Relaxed point defects in Si4Sn3Ge19 (R3)

Each is one defect in a periodic cell, named by the atoms that it adds and removes. Nearby atoms may have rearranged, and its site needn't be the most stable one. Unless it was free, the lattice is the bulk crystal's, which may come from another functional.

One Sn vacancy (Ge38Si8Sn5, charge +2), loosely relaxed in r2SCAN+rVV10:
51
Lattice="7.2841 4.2055 -6.5989 -7.2841 4.2055 -6.5989 0 8.4109 6.5989" pbc="T T T"
Ge 0.008 8.471 -10.789
Ge 1.749 6.838 -10.128
Ge -2.208 7.811 -9.864
Ge 0.584 10.695 -9.886
Ge 1.746 6.811 -7.556
Ge -5.301 5.194 -7.46
Ge 5.468 5.714 -7.54
Ge -2.182 7.771 -7.39
Ge 0.566 10.725 -7.416
Ge -0.402 14.623 -7.385
Si 3.289 5.153 -6.69
Si 7.21 4.267 -6.622
Ge -0.505 6.158 -6.579
Si -4.402 7.249 -6.558
Ge 2.14 9.073 -6.568
Si 1.129 12.944 -6.569
Ge -1.643 10.009 -6.507
Ge 3.345 5.062 -4.27
Ge 1.181 12.932 -4.153
Ge -0.343 6.172 -4.112
Ge -4.509 7.238 -4.128
Ge 2.105 9.157 -4.103
Ge 6.265 8.141 -4.036
Ge -1.714 9.834 -4.043
Ge -2.811 13.993 -3.99
Sn -2.787 5.379 -3.487
Si 1.212 4.48 -3.359
Sn 3.88 7.42 -3.308
Si 2.781 11.343 -3.349
Si -0.001 8.384 -3.211
Si -3.918 9.411 -3.167
Sn -1.175 12.208 -3.056
Ge 1.26 4.541 -0.945
Ge 2.652 11.416 -0.942
Ge -2.943 5.481 -0.844
Ge 0.016 8.333 -0.781
Ge 3.92 7.338 -0.712
Ge -3.923 9.389 -0.674
Ge -1.309 12.211 -0.348
Sn -1.089 3.85 -0.032
Ge -2.256 7.717 0.013
Sn 4.47 9.762 0.015
Ge 1.702 6.748 0.08
Ge 0.53 10.605 0.081
Ge -3.207 11.429 1.723
Ge -2.242 7.658 2.475
Ge 1.733 6.773 2.552
Ge 0.564 10.667 2.554
Ge -1.723 9.961 3.167
Ge 2.276 9.05 3.349
Ge -0.497 6.164 3.366

One Sn vacancy (Ge38Si8Sn5, charge -2, atomic moments summing to 1.2 μB), loosely relaxed in r2SCAN+rVV10:
51
Lattice="7.2841 4.2055 -6.5989 -7.2841 4.2055 -6.5989 0 8.4109 6.5989" pbc="T T T"
Ge -0.009 8.41 -10.772
Ge 1.775 6.846 -10.024
Ge -2.235 7.772 -9.856
Ge 0.59 10.655 -9.897
Ge 5.549 5.656 -7.49
Ge 1.687 6.777 -7.494
Ge -2.254 7.73 -7.372
Ge 0.563 10.745 -7.418
Ge -0.37 14.645 -7.367
Ge -4.854 4.72 -7.141
Si 3.316 5.147 -6.688
Si -7.208 4.274 -6.61
Ge -0.568 6.045 -6.63
Si -4.502 7.11 -6.643
Ge 2.15 9.067 -6.586
Si 1.227 12.977 -6.626
Ge -1.655 9.975 -6.54
Ge -3.346 3.154 -4.712
Ge 3.321 5.041 -4.258
Ge -0.379 6.183 -4.15
Ge -4.541 7.256 -4.219
Ge 1.197 12.985 -4.195
Ge 2.11 9.201 -4.114
Ge -1.731 9.867 -4.07
Ge 6.276 8.14 -4.038
Ge -2.883 13.951 -3.968
Si 1.153 4.471 -3.374
Sn -2.812 5.441 -3.446
Si 2.804 11.385 -3.369
Sn 3.871 7.424 -3.315
Si -0.003 8.391 -3.252
Si -3.956 9.386 -3.243
Sn -1.115 12.229 -3.102
Ge 1.269 4.544 -0.95
Ge 2.668 11.419 -0.951
Ge -2.923 5.543 -0.821
Ge 0.009 8.393 -0.811
Ge -3.843 9.571 -0.769
Ge 3.914 7.354 -0.704
Ge -1.509 12.101 -0.433
Sn -1.094 3.846 -0.048
Ge 1.673 6.766 0.044
Ge -2.275 7.784 -0.013
Sn 4.491 9.787 0.024
Ge 0.497 10.678 0.019
Ge 1.75 6.836 2.535
Ge -2.221 7.734 2.471
Ge 0.571 10.632 2.514
Ge -1.747 10.04 3.208
Ge -0.487 6.188 3.36
Ge 2.213 9.074 3.523

One Sn vacancy (Ge38Si8Sn5, charge -4), loosely relaxed in r2SCAN+rVV10:
51
Lattice="7.2841 4.2055 -6.5989 -7.2841 4.2055 -6.5989 0 8.4109 6.5989" pbc="T T T"
Ge 0.019 8.382 -10.752
Ge 1.826 6.831 -9.973
Ge -2.228 7.76 -9.861
Ge 0.596 10.642 -9.893
Ge 5.59 5.63 -7.465
Ge 1.686 6.783 -7.468
Ge -2.245 7.737 -7.373
Ge 0.557 10.745 -7.405
Ge -0.363 14.624 -7.367
Ge -4.779 4.686 -7.182
Si 3.332 5.144 -6.679
Si -4.493 7.078 -6.657
Si 1.267 12.963 -6.654
Si -7.156 4.241 -6.596
Ge -0.55 6.031 -6.625
Ge 2.174 9.068 -6.582
Ge -1.661 9.968 -6.537
Ge -3.376 3.112 -4.751
Ge 3.321 5.027 -4.252
Ge -4.539 7.245 -4.237
Ge 1.213 12.986 -4.219
Ge -0.407 6.183 -4.145
Ge 2.117 9.203 -4.106
Ge -1.743 9.878 -4.063
Ge 6.277 8.132 -4.033
Ge -2.874 13.939 -3.987
Si 1.14 4.477 -3.371
Sn -2.837 5.393 -3.439
Si 2.813 11.385 -3.359
Sn 3.871 7.416 -3.316
Si -0.007 8.392 -3.255
Si -3.961 9.341 -3.203
Sn -1.077 12.238 -3.107
Ge 1.273 4.527 -0.948
Ge 2.638 11.425 -0.938
Ge -2.899 5.588 -0.816
Ge -0.01 8.413 -0.813
Ge 3.908 7.356 -0.708
Ge -3.841 9.731 -0.737
Ge -1.632 12.171 -0.474
Sn -1.103 3.849 -0.043
Ge 1.66 6.766 0.039
Ge -2.31 7.829 -0.029
Sn 4.478 9.798 0.012
Ge 0.417 10.732 -0.001
Ge 1.763 6.805 2.53
Ge -2.217 7.744 2.466
Ge 0.549 10.638 2.503
Ge -1.775 10.055 3.237
Ge -0.488 6.188 3.357
Ge 2.21 9.07 3.492

One Sn vacancy (Ge38Si8Sn5, charge -1, atomic moments summing to 0.6 μB), relaxed in r2SCAN+rVV10:
51
Lattice="7.2841 4.2055 -6.5989 -7.2841 4.2055 -6.5989 0 8.4109 6.5989" pbc="T T T"
Ge -0.037 8.428 -10.786
Ge 1.768 6.857 -10.103
Ge 0.569 10.663 -9.897
Ge -2.241 7.77 -9.844
Ge 5.534 5.662 -7.533
Ge 1.72 6.79 -7.535
Ge -2.262 7.718 -7.363
Ge 0.54 10.727 -7.421
Ge -0.39 14.627 -7.37
Ge -4.934 4.744 -7.105
Si 3.318 5.151 -6.702
Ge -0.541 6.059 -6.64
Si -4.508 7.107 -6.636
Ge 2.155 9.073 -6.604
Si 1.177 12.941 -6.606
Ge -1.666 9.961 -6.533
Ge -3.296 3.27 -4.714
Ge 3.334 5.057 -4.265
Ge -0.336 6.213 -4.156
Ge -4.57 7.27 -4.225
Ge 1.181 12.973 -4.167
Ge 2.125 9.215 -4.13
Ge -1.734 9.853 -4.061
Ge 6.262 8.147 -4.044
Ge -2.897 13.951 -3.946
Si 1.175 4.485 -3.371
Sn -2.782 5.528 -3.449
Si 2.812 11.388 -3.366
Sn 3.868 7.433 -3.315
Si 0.023 8.41 -3.251
Si -3.968 9.375 -3.254
Sn -1.164 12.211 -3.067
Ge 1.269 4.547 -0.946
Ge 2.689 11.413 -0.947
Ge -2.91 5.526 -0.823
Ge 0.035 8.392 -0.814
Ge -3.904 9.442 -0.804
Ge 3.909 7.34 -0.706
Ge -1.401 12.109 -0.35
Sn -1.087 3.83 -0.05
Si 0.022 0.057 -0.022
Ge -2.253 7.767 -0.028
Sn 4.487 9.756 0.04
Ge 1.677 6.764 0.059
Ge 0.552 10.649 0.056
Ge -2.227 7.741 2.448
Ge 1.74 6.831 2.549
Ge 0.6 10.635 2.545
Ge -1.74 10.047 3.152
Ge -0.5 6.19 3.357
Ge 2.216 9.048 3.559

One Sn vacancy (Ge38Si8Sn5, charge -3, atomic moments summing to 0.6 μB), loosely relaxed in r2SCAN+rVV10:
51
Lattice="7.2841 4.2055 -6.5989 -7.2841 4.2055 -6.5989 0 8.4109 6.5989" pbc="T T T"
Ge 0.013 8.393 -10.753
Ge 1.798 6.836 -9.959
Ge -2.231 7.772 -9.862
Ge 0.602 10.651 -9.894
Ge 5.574 5.627 -7.465
Ge 1.673 6.779 -7.46
Ge -2.243 7.745 -7.374
Ge 0.57 10.749 -7.411
Ge -0.35 14.647 -7.366
Ge -4.795 4.735 -7.179
Si 3.319 5.145 -6.681
Si -7.156 4.266 -6.598
Ge -0.565 6.037 -6.641
Si -4.495 7.12 -6.65
Ge 2.163 9.066 -6.583
Si 1.246 12.973 -6.63
Ge -1.652 9.979 -6.539
Ge -3.407 3.054 -4.727
Ge 3.314 5.031 -4.254
Ge -0.411 6.167 -4.159
Ge -4.526 7.26 -4.214
Ge 1.206 12.992 -4.204
Ge 2.106 9.196 -4.11
Ge -1.727 9.888 -4.068
Ge 6.282 8.134 -4.034
Ge -2.869 13.947 -3.986
Sn -2.84 5.376 -3.471
Si 1.137 4.471 -3.375
Si 2.802 11.381 -3.366
Sn 3.872 7.42 -3.312
Si -0.017 8.379 -3.258
Si -3.943 9.393 -3.212
Sn -1.072 12.247 -3.111
Ge 1.272 4.551 -0.95
Ge 2.643 11.424 -0.945
Ge -2.909 5.537 -0.835
Ge -0.001 8.414 -0.812
Ge 3.919 7.368 -0.699
Ge -3.831 9.594 -0.717
Ge -1.628 12.152 -0.494
Sn -1.089 3.833 -0.047
Ge 1.67 6.781 0.041
Ge -2.274 7.767 -0.01
Sn 4.491 9.813 0.012
Ge 0.423 10.734 -0.019
Ge 1.763 6.84 2.538
Ge -2.215 7.722 2.484
Ge 0.543 10.64 2.485
Ge -1.764 10.034 3.237
Ge -0.476 6.184 3.363
Ge 2.21 9.102 3.494

One Ge vacancy (Ge37Si8Sn6, charge +2), loosely relaxed in r2SCAN+rVV10:
51
Lattice="7.2841 4.2055 -6.5989 -7.2841 4.2055 -6.5989 0 8.4109 6.5989" pbc="T T T"
Ge -0.002 8.479 -10.768
Ge 1.679 6.863 -9.979
Ge -2.23 7.853 -9.865
Ge 0.552 10.716 -9.892
Ge -5.195 5.08 -7.509
Ge 5.54 5.68 -7.456
Ge 1.726 6.834 -7.499
Ge -2.246 7.825 -7.402
Ge 0.528 10.736 -7.417
Ge -0.416 14.636 -7.407
Si 3.315 5.176 -6.681
Ge -0.553 6.158 -6.749
Si -4.522 7.256 -6.719
Ge 2.103 9.107 -6.537
Ge -1.671 10.083 -6.468
Si 1.075 12.948 -6.544
Ge 3.299 5.065 -4.274
Ge -4.601 7.268 -4.302
Ge -3.32 3.192 -4.205
Ge -0.438 6.163 -4.25
Ge 2.068 9.177 -4.085
Ge 1.161 12.979 -4.079
Ge 6.229 8.162 -4.047
Ge -1.763 9.977 -3.985
Ge -2.825 13.984 -3.894
Si 1.122 4.53 -3.43
Sn -2.832 5.602 -3.359
Si -4.037 9.394 -3.352
Sn 3.851 7.434 -3.306
Si -0.086 8.399 -3.329
Si 2.77 11.361 -3.324
Sn -1.117 12.234 -2.533
Ge 1.182 4.618 -1.012
Ge -0.086 8.357 -0.907
Ge -4.028 9.242 -0.93
Ge 2.687 11.435 -0.921
Ge -2.959 5.541 -0.762
Ge 3.872 7.363 -0.712
Sn -3.293 11.727 -0.28
Ge 0.449 10.686 -0.171
Si 0.007 0.04 0.006
Sn -1.116 3.862 -0.039
Ge 1.622 6.808 0.005
Ge -2.315 7.765 0.007
Sn 4.505 9.747 0.086
Ge 0.431 10.778 2.345
Ge 1.648 6.853 2.473
Ge -2.287 7.745 2.472
Ge 2.142 9.16 3.219
Ge -0.55 6.197 3.336
Ge -1.719 9.986 3.278

One Ge vacancy (Ge37Si8Sn6, charge -2), loosely relaxed in r2SCAN+rVV10:
51
Lattice="7.2841 4.2055 -6.5989 -7.2841 4.2055 -6.5989 0 8.4109 6.5989" pbc="T T T"
Si 0.013 8.447 -13.144
Ge 0.07 8.403 -10.686
Ge 2.087 7.052 -9.922
Ge -2.211 7.791 -9.861
Ge 0.562 10.709 -9.908
Ge 5.547 5.599 -7.522
Ge -5.106 4.972 -7.359
Ge 1.721 6.809 -7.444
Ge -2.226 7.726 -7.382
Ge 0.573 10.728 -7.415
Ge -0.354 14.63 -7.39
Si 3.33 5.153 -6.653
Ge -0.468 6.155 -6.552
Si -4.486 7.191 -6.626
Ge 2.187 9.071 -6.565
Ge -1.647 9.967 -6.567
Si 1.209 12.949 -6.633
Ge 3.306 5.022 -4.238
Ge -4.512 7.185 -4.187
Ge 1.37 13.132 -4.223
Ge -0.541 6.056 -4.079
Ge 2.071 9.168 -4.111
Ge -1.692 9.898 -4.1
Ge 6.23 8.165 -4.038
Ge -2.879 13.996 -4.014
Sn -3.05 5.006 -3.602
Si 1.125 4.453 -3.372
Si 2.79 11.37 -3.372
Sn 3.845 7.414 -3.316
Si -0.063 8.331 -3.27
Si -3.914 9.378 -3.286
Sn -0.996 12.329 -3.321
Ge 1.232 4.555 -0.953
Ge -2.914 5.458 -0.913
Ge 2.698 11.424 -0.949
Ge -0.004 8.403 -0.837
Ge -3.894 9.369 -0.833
Ge 3.912 7.342 -0.715
Ge -1.049 12.32 -0.731
Sn -1.112 3.787 -0.044
Ge 1.66 6.773 0.028
Ge -2.259 7.69 -0.048
Sn 4.506 9.776 -0.015
Ge 0.564 10.655 0.042
Sn -3.34 11.75 0.397
Ge 1.725 6.793 2.513
Ge -2.251 7.759 2.462
Ge 0.433 10.634 2.535
Ge -2.012 10.205 3.158
Ge -0.52 6.211 3.342
Ge 2.18 9.08 3.362

One Ge vacancy (Ge37Si8Sn6, charge -4), loosely relaxed in r2SCAN+rVV10:
51
Lattice="7.2841 4.2055 -6.5989 -7.2841 4.2055 -6.5989 0 8.4109 6.5989" pbc="T T T"
Ge -0.038 8.423 -10.737
Ge 1.669 6.8 -9.906
Ge -2.297 7.786 -9.868
Ge 0.542 10.687 -9.898
Ge -5.115 4.964 -7.364
Ge 5.524 5.647 -7.424
Ge 1.571 6.778 -7.403
Ge -2.215 7.678 -7.38
Ge 0.498 10.746 -7.413
Ge -0.426 14.628 -7.39
Ge -0.678 5.698 -6.781
Si 3.26 5.162 -6.706
Si -4.51 7.198 -6.686
Ge 2.126 9.085 -6.583
Si 1.165 12.956 -6.641
Ge -1.707 9.947 -6.533
Ge 3.268 5.062 -4.279
Ge -0.408 6.226 -4.276
Ge -4.594 7.261 -4.265
Ge -3.404 3.166 -4.183
Ge 1.108 12.972 -4.219
Ge 2.066 9.249 -4.113
Ge -1.718 10.003 -4.057
Ge 6.225 8.17 -4.041
Ge -2.83 13.923 -3.972
Si 1.082 4.527 -3.385
Sn -2.792 5.565 -3.36
Si 2.761 11.431 -3.352
Sn 3.816 7.447 -3.334
Si -0.058 8.413 -3.282
Si -3.957 9.383 -3.338
Sn -1.074 12.291 -2.764
Ge 1.214 4.622 -0.962
Ge -3.958 9.398 -0.905
Ge 2.554 11.436 -0.932
Ge -2.94 5.61 -0.761
Ge 0.005 8.547 -0.842
Ge 3.889 7.354 -0.727
Ge 0.147 11.011 -0.191
Sn -2.967 11.828 -0.221
Si 0 0.033 0.024
Sn -1.125 3.867 -0.047
Ge 1.612 6.853 0.021
Ge -2.242 7.811 -0.014
Sn 4.417 9.8 0.018
Ge 0.502 10.736 2.348
Ge 1.719 6.868 2.511
Ge -2.269 7.781 2.472
Ge -0.522 6.228 3.337
Ge 2.153 9.18 3.348
Ge -1.692 10.026 3.304

One Ge vacancy (Ge37Si8Sn6, charge +1, atomic moments summing to 0.6 μB), loosely relaxed in r2SCAN+rVV10:
51
Lattice="7.2841 4.2055 -6.5989 -7.2841 4.2055 -6.5989 0 8.4109 6.5989" pbc="T T T"
Ge -0.02 8.473 -10.76
Ge 1.659 6.853 -9.963
Ge -2.255 7.84 -9.872
Ge 0.549 10.715 -9.89
Ge -5.206 5.087 -7.496
Ge 5.527 5.681 -7.466
Ge 1.663 6.807 -7.477
Ge -2.256 7.833 -7.402
Ge 0.53 10.747 -7.411
Ge -0.409 14.636 -7.393
Si 3.296 5.163 -6.7
Ge -0.638 6.092 -6.749
Si -4.531 7.265 -6.712
Ge 2.094 9.096 -6.542
Ge -1.672 10.082 -6.476
Si 1.107 12.961 -6.546
Ge 3.295 5.074 -4.286
Ge -4.603 7.268 -4.289
Ge -3.342 3.186 -4.184
Ge -0.44 6.165 -4.247
Ge 2.071 9.186 -4.09
Ge 1.16 12.967 -4.079
Ge 6.231 8.167 -4.045
Ge -1.753 9.963 -3.992
Ge -2.793 13.944 -3.862
Si 1.117 4.523 -3.443
Sn -2.83 5.598 -3.347
Sn 3.85 7.438 -3.31
Si -0.075 8.387 -3.326
Si -4.02 9.399 -3.343
Si 2.791 11.365 -3.329
Sn -1.082 12.191 -2.523
Ge 1.175 4.619 -1.018
Ge -0.05 8.362 -0.903
Ge -3.994 9.289 -0.91
Ge 2.7 11.402 -0.919
Ge -2.971 5.543 -0.753
Ge 3.875 7.369 -0.712
Ge 0.395 10.736 -0.27
Sn -3.264 11.8 -0.257
Si -0.006 0.046 0.01
Sn -1.122 3.865 -0.042
Ge 1.627 6.803 0.012
Ge -2.29 7.773 -0.008
Sn 4.515 9.745 0.106
Ge 0.449 10.777 2.286
Ge 1.666 6.86 2.487
Ge -2.271 7.744 2.462
Ge 2.143 9.181 3.223
Ge -0.537 6.203 3.342
Ge -1.7 9.992 3.259

One Ge vacancy (Ge37Si8Sn6, charge -1, atomic moments summing to 0.6 μB), loosely relaxed in r2SCAN+rVV10:
51
Lattice="7.2841 4.2055 -6.5989 -7.2841 4.2055 -6.5989 0 8.4109 6.5989" pbc="T T T"
Ge 0.007 8.458 -10.726
Ge 1.979 7.1 -9.977
Ge -2.231 7.795 -9.864
Ge 0.559 10.729 -9.904
Ge 5.543 5.636 -7.548
Ge 1.731 6.826 -7.458
Ge -2.234 7.73 -7.388
Ge 0.56 10.725 -7.414
Ge -0.363 14.632 -7.395
Ge -5.105 4.965 -7.345
Si 3.333 5.164 -6.679
Ge -0.486 6.155 -6.577
Si -4.482 7.18 -6.625
Ge 2.175 9.081 -6.559
Ge -1.652 9.969 -6.566
Si 1.189 12.944 -6.632
Ge 3.314 5.05 -4.259
Ge -4.497 7.147 -4.189
Ge 1.366 13.134 -4.216
Ge -0.531 6.035 -4.094
Ge 2.067 9.161 -4.105
Ge -1.684 9.888 -4.101
Ge 6.232 8.19 -4.033
Ge -2.869 13.993 -4.017
Sn -3.047 4.972 -3.511
Si 1.152 4.451 -3.381
Si 2.792 11.381 -3.37
Sn 3.855 7.425 -3.314
Si -0.071 8.319 -3.26
Si -3.902 9.359 -3.296
Sn -1.011 12.323 -3.287
Ge 1.241 4.556 -0.955
Ge 2.704 11.428 -0.953
Ge -3.91 9.326 -0.851
Ge -2.908 5.469 -0.847
Ge 0.002 8.394 -0.831
Ge 3.912 7.344 -0.715
Ge -1.057 12.297 -0.677
Si -0.004 0.047 0.022
Sn -1.093 3.796 -0.034
Ge 1.669 6.768 0.029
Ge -2.25 7.703 -0.034
Sn 4.507 9.774 -0.017
Ge 0.585 10.642 0.043
Sn -3.388 11.669 0.405
Ge 1.739 6.775 2.51
Ge -2.252 7.777 2.463
Ge 0.496 10.622 2.53
Ge -1.932 10.236 3.124
Ge -0.512 6.233 3.339
Ge 2.212 9.052 3.373

One Ge vacancy (Ge37Si8Sn6, charge -3, atomic moments summing to 0.6 μB), loosely relaxed in r2SCAN+rVV10:
51
Lattice="7.2841 4.2055 -6.5989 -7.2841 4.2055 -6.5989 0 8.4109 6.5989" pbc="T T T"
Ge -0.047 8.432 -10.735
Ge 1.671 6.816 -9.921
Ge 0.536 10.686 -9.883
Ge -2.295 7.804 -9.85
Ge -5.173 4.999 -7.395
Ge 5.524 5.667 -7.449
Ge 1.595 6.804 -7.412
Ge -2.227 7.713 -7.363
Ge 0.495 10.738 -7.396
Ge -0.415 14.624 -7.377
Ge -0.672 5.768 -6.797
Si 3.273 5.178 -6.712
Si -4.525 7.21 -6.694
Si 7.262 4.245 -6.574
Ge 2.142 9.097 -6.58
Si 1.137 12.936 -6.59
Ge -1.714 9.971 -6.507
Ge 3.283 5.078 -4.283
Ge -0.405 6.221 -4.289
Ge -4.614 7.258 -4.271
Ge -3.392 3.187 -4.197
Ge 2.079 9.249 -4.114
Ge 1.119 12.96 -4.143
Ge 6.228 8.169 -4.04
Ge -1.741 9.963 -4.022
Ge -2.827 13.931 -3.914
Si 1.093 4.532 -3.421
Sn -2.794 5.585 -3.372
Sn 3.825 7.454 -3.322
Si -0.045 8.4 -3.301
Si -3.99 9.368 -3.317
Si 2.796 11.416 -3.339
Sn -1.104 12.229 -2.704
Ge 1.204 4.617 -0.991
Ge 0.009 8.501 -0.865
Ge -3.987 9.377 -0.875
Ge 2.627 11.427 -0.923
Ge -2.929 5.613 -0.769
Ge 3.888 7.361 -0.712
Ge 0.246 10.941 -0.263
Sn -3.059 11.841 -0.273
Sn -1.123 3.872 -0.048
Ge 1.615 6.833 0.015
Ge -2.24 7.812 -0.022
Sn 4.457 9.782 0.062
Ge 0.484 10.758 2.304
Ge 1.708 6.857 2.506
Ge -2.253 7.768 2.46
Ge -0.52 6.217 3.346
Ge 2.131 9.18 3.311
Ge -1.697 10.022 3.269

One Si vacancy (Ge38Si7Sn6, charge +2), loosely relaxed in r2SCAN+rVV10:
51
Lattice="7.2841 4.2055 -6.5989 -7.2841 4.2055 -6.5989 0 8.4109 6.5989" pbc="T T T"
Ge 0.004 8.388 -10.713
Ge 1.69 6.756 -9.916
Ge -2.229 7.757 -9.872
Ge 0.586 10.614 -9.87
Ge 1.737 6.539 -7.451
Ge -5.196 4.967 -7.39
Ge -2.28 7.763 -7.399
Ge 0.559 10.604 -7.399
Ge -0.372 14.534 -7.388
Ge 5.345 5.449 -7.25
Si -4.506 7.15 -6.656
Si 1.182 12.825 -6.687
Ge -0.555 6.16 -6.599
Ge -1.697 10.002 -6.596
Si -0.012 16.757 -6.55
Ge 2.235 8.982 -6.532
Ge 3.373 5.03 -4.31
Ge 1.274 12.968 -4.283
Ge -4.587 7.204 -4.245
Ge -0.373 6.198 -4.139
Ge -1.732 9.852 -4.135
Ge -3.337 3.103 -4.009
Ge 6.275 8.096 -3.994
Ge 2.147 9.266 -4.049
Ge -2.92 13.983 -4.022
Si 1.154 4.496 -3.405
Si -3.957 9.335 -3.382
Sn -1.069 12.247 -3.374
Sn -2.778 5.553 -3.334
Sn 3.855 7.428 -3.348
Si 0.02 8.433 -3.297
Si 2.84 11.468 -3.266
Ge 1.218 4.537 -0.952
Ge -3.957 9.209 -0.973
Ge 0.072 8.465 -0.866
Ge 2.866 12.206 -0.78
Ge -1.047 12.307 -0.757
Ge -2.852 5.532 -0.737
Ge 3.851 7.401 -0.711
Sn -1.15 3.724 -0.008
Ge 1.623 6.783 0.032
Ge -2.183 7.796 -0.004
Sn 4.396 9.959 -0.043
Ge 0.668 10.761 0.024
Sn -3.43 11.583 -0.012
Ge 1.712 6.798 2.511
Ge -2.224 7.703 2.478
Ge 0.522 10.692 2.505
Ge -0.501 6.156 3.336
Ge 2.159 9.078 3.35
Ge -1.704 9.899 3.417

One Si vacancy (Ge38Si7Sn6, charge -2), loosely relaxed in r2SCAN+rVV10:
51
Lattice="7.2841 4.2055 -6.5989 -7.2841 4.2055 -6.5989 0 8.4109 6.5989" pbc="T T T"
Ge -0.03 8.358 -10.732
Ge -2.326 7.848 -9.876
Ge 0.539 10.613 -9.881
Ge 1.654 6.794 -9.777
Ge -5.213 4.974 -7.401
Ge -2.261 7.735 -7.398
Ge 0.538 10.651 -7.4
Ge -0.398 14.535 -7.393
Ge 5.18 5.346 -7.333
Ge 1.962 6.52 -7.261
Si 1.177 12.865 -6.662
Ge -0.432 6.256 -6.579
Si -4.517 7.154 -6.642
Ge 2.183 9.014 -6.568
Ge -1.706 9.972 -6.551
Ge 3.332 5.018 -4.636
Ge 1.274 13.006 -4.252
Ge -4.596 7.189 -4.23
Ge -0.345 6.198 -4.102
Ge 2.177 9.228 -4.085
Ge -1.724 9.869 -4.088
Ge -3.385 3.109 -4.003
Ge 6.209 8.074 -4.03
Ge -2.876 13.999 -4.02
Si 1.273 4.549 -3.361
Si -3.969 9.333 -3.362
Sn -2.763 5.547 -3.321
Sn 3.806 7.306 -3.342
Si 0.041 8.435 -3.271
Si 2.853 11.443 -3.334
Sn -1.066 12.274 -3.297
Ge 1.157 4.504 -0.945
Ge -3.951 9.255 -0.949
Ge 2.967 11.868 -0.902
Ge 0.093 8.516 -0.843
Ge -2.878 5.559 -0.723
Ge 3.845 7.329 -0.739
Ge -1.008 12.396 -0.696
Sn -1.225 3.658 -0.039
Ge 1.604 6.768 0.048
Ge -2.172 7.811 -0.007
Sn 4.421 9.822 -0.034
Ge 0.739 10.848 0.012
Sn -3.415 11.634 0.003
Si 7.208 12.58 0.017
Ge -2.208 7.764 2.447
Ge 1.692 6.804 2.517
Ge 0.556 10.755 2.493
Ge -0.537 6.142 3.331
Ge 2.178 9.106 3.335
Ge -1.653 9.959 3.406

One Si vacancy (Ge38Si7Sn6, charge -4), loosely relaxed in r2SCAN+rVV10:
51
Lattice="7.2841 4.2055 -6.5989 -7.2841 4.2055 -6.5989 0 8.4109 6.5989" pbc="T T T"
Ge 0 8.363 -10.743
Ge -2.315 7.853 -9.909
Ge 0.534 10.64 -9.892
Ge 1.658 6.761 -9.763
Ge -5.173 4.989 -7.402
Ge -2.221 7.741 -7.418
Ge 0.552 10.68 -7.406
Ge -0.39 14.614 -7.384
Ge 5.189 5.448 -7.285
Ge 1.993 6.503 -7.242
Si -4.48 7.175 -6.664
Si 7.232 4.258 -6.599
Ge -0.413 6.212 -6.586
Ge 2.114 8.971 -6.572
Ge -1.7 9.989 -6.564
Si 1.155 12.895 -6.65
Ge 3.315 5.021 -4.69
Ge -4.584 7.194 -4.243
Ge 1.295 12.96 -4.23
Ge -0.365 6.172 -4.108
Ge 6.212 8.112 -4.06
Ge 2.152 9.219 -4.103
Ge -1.714 9.858 -4.09
Ge -2.86 14.007 -4.065
Ge -3.383 3.096 -3.995
Si 1.272 4.517 -3.396
Sn 3.808 7.294 -3.372
Si -3.964 9.333 -3.352
Sn -2.782 5.536 -3.29
Si 0.032 8.398 -3.258
Sn -1.072 12.274 -3.297
Si 2.823 11.368 -3.227
Ge 1.208 4.553 -0.967
Ge -3.955 9.239 -0.93
Ge 3.9 7.406 -0.757
Ge 0.004 8.453 -0.821
Ge 2.836 11.964 -0.802
Ge -2.922 5.514 -0.687
Ge -1.007 12.344 -0.686
Sn -1.135 3.674 -0.069
Sn 4.399 9.898 -0.088
Ge 1.662 6.783 0.015
Ge -2.225 7.728 0.035
Ge 0.7 10.715 -0.021
Sn -3.413 11.631 0.002
Ge 1.715 6.812 2.499
Ge -2.246 7.756 2.509
Ge 0.521 10.726 2.466
Ge -0.513 6.159 3.342
Ge 2.194 9.116 3.322
Ge -1.643 9.955 3.444

One Si vacancy (Ge38Si7Sn6, charge -1, atomic moments summing to 0.6 μB), loosely relaxed in r2SCAN+rVV10:
51
Lattice="7.2841 4.2055 -6.5989 -7.2841 4.2055 -6.5989 0 8.4109 6.5989" pbc="T T T"
Ge -0.001 8.353 -10.73
Ge -2.299 7.831 -9.91
Ge 0.552 10.612 -9.886
Ge 1.666 6.774 -9.758
Ge -5.196 4.972 -7.415
Ge -2.285 7.749 -7.418
Ge 0.551 10.644 -7.402
Ge -0.381 14.533 -7.393
Ge 5.222 5.315 -7.304
Ge 1.912 6.522 -7.224
Si -4.528 7.159 -6.66
Si 1.182 12.859 -6.658
Ge -0.476 6.258 -6.602
Ge 2.195 9.016 -6.551
Ge -1.696 9.971 -6.568
Si -0.034 16.77 -6.579
Ge 3.312 5.078 -4.521
Ge -4.592 7.196 -4.242
Ge 1.274 13.008 -4.244
Ge -0.385 6.213 -4.126
Ge 2.163 9.244 -4.077
Ge -1.726 9.868 -4.1
Ge -3.383 3.097 -3.987
Ge 6.239 8.086 -4.04
Ge -2.873 13.993 -4.034
Si 1.202 4.546 -3.386
Si -3.968 9.336 -3.365
Sn -2.78 5.541 -3.313
Sn 3.832 7.372 -3.336
Si 0.033 8.434 -3.277
Si 2.849 11.445 -3.333
Sn -1.063 12.27 -3.296
Ge 1.155 4.516 -0.952
Ge -3.95 9.246 -0.946
Ge 2.964 11.877 -0.897
Ge 0.085 8.513 -0.85
Ge -2.87 5.543 -0.716
Ge 3.852 7.333 -0.728
Ge -1.016 12.386 -0.691
Sn -1.221 3.638 -0.051
Ge 1.605 6.775 0.035
Ge -2.173 7.802 -0.005
Sn 4.427 9.832 -0.045
Ge 0.729 10.838 0.009
Sn -3.415 11.625 0.01
Ge 1.701 6.808 2.51
Ge -2.214 7.753 2.454
Ge 0.539 10.741 2.492
Ge -0.523 6.15 3.33
Ge 2.181 9.11 3.32
Ge -1.66 9.943 3.408
